Relaxed structures: Fm-3m Li2O(111) on P63/mmc WS2(0001)

1 cell of Li2O(111) on 1 of WS2(0001), with [01-1] along [11-20]; the film is strained by −1.9% and −1.9% in the plane and +1.0% along its normal. The learned potential PET-MAD placed the film on the substrate, for up to three pairs of terminations. DFT then relaxed up to 6 Å on each side of the interface, with the rest of the substrate held and the rest of the film rigid, and the same atoms of each slab alone.

The interface (14 Li, 7 O, 8 S and 4 W atoms), relaxed in r2SCAN+rVV10:
33
Lattice="3.1674 0 0 -1.5837 2.7431 0 0 0 56" pbc="T T F"
S 1.585 0.913 7.261
W -0.001 1.827 8.823
S 1.584 0.914 10.385
S 0 1.829 13.438
W 1.584 0.914 14.999
S 0 1.829 16.561
S 1.584 0.914 19.647
W 0 1.829 21.209
S 1.584 0.914 22.771
S 0.003 1.827 25.843
W 1.587 0.912 27.406
S 0.003 1.827 28.966
Li 0.001 1.817 31.57
O 1.585 2.731 32.223
Li 1.584 0.902 32.882
Li 1.585 2.731 34.216
O 1.585 0.901 34.879
Li 0.002 1.815 35.544
Li 1.585 0.901 36.867
O 0.001 1.815 37.533
Li 1.585 2.73 38.198
Li 0.001 1.815 39.529
O 1.585 2.73 40.194
Li 1.585 0.901 40.86
Li 1.585 2.73 42.191
O 1.585 0.901 42.856
Li 0.001 1.815 43.522
Li 1.587 0.901 44.834
O 0.005 1.819 45.486
Li 1.587 2.729 46.153
Li 0.004 1.819 47.474
O 1.587 2.732 48.14
Li 1.588 0.902 48.782

The strained slab of Fm-3m Li2O(111) alone (14 Li and 7 O atoms), relaxed in r2SCAN+rVV10:
21
Lattice="3.1674 0 0 -1.5837 2.7431 0 0 0 30.24" pbc="T T F"
Li 0.003 1.812 6.506
O 1.587 2.727 7.147
Li 1.586 0.898 7.818
Li 1.586 2.727 9.143
O 1.586 0.898 9.808
Li 0.002 1.813 10.473
Li 1.585 0.899 11.792
O 0.002 1.813 12.457
Li 1.585 2.728 13.123
Li 0.002 1.813 14.454
O 1.585 2.728 15.119
Li 1.585 0.899 15.785
Li 1.585 2.728 17.116
O 1.585 0.899 17.781
Li 0.002 1.813 18.447
Li 1.588 0.899 19.759
O 0.005 1.817 20.41
Li 1.588 2.727 21.077
Li 0.004 1.817 22.398
O 1.588 2.73 23.065
Li 1.588 0.899 23.707
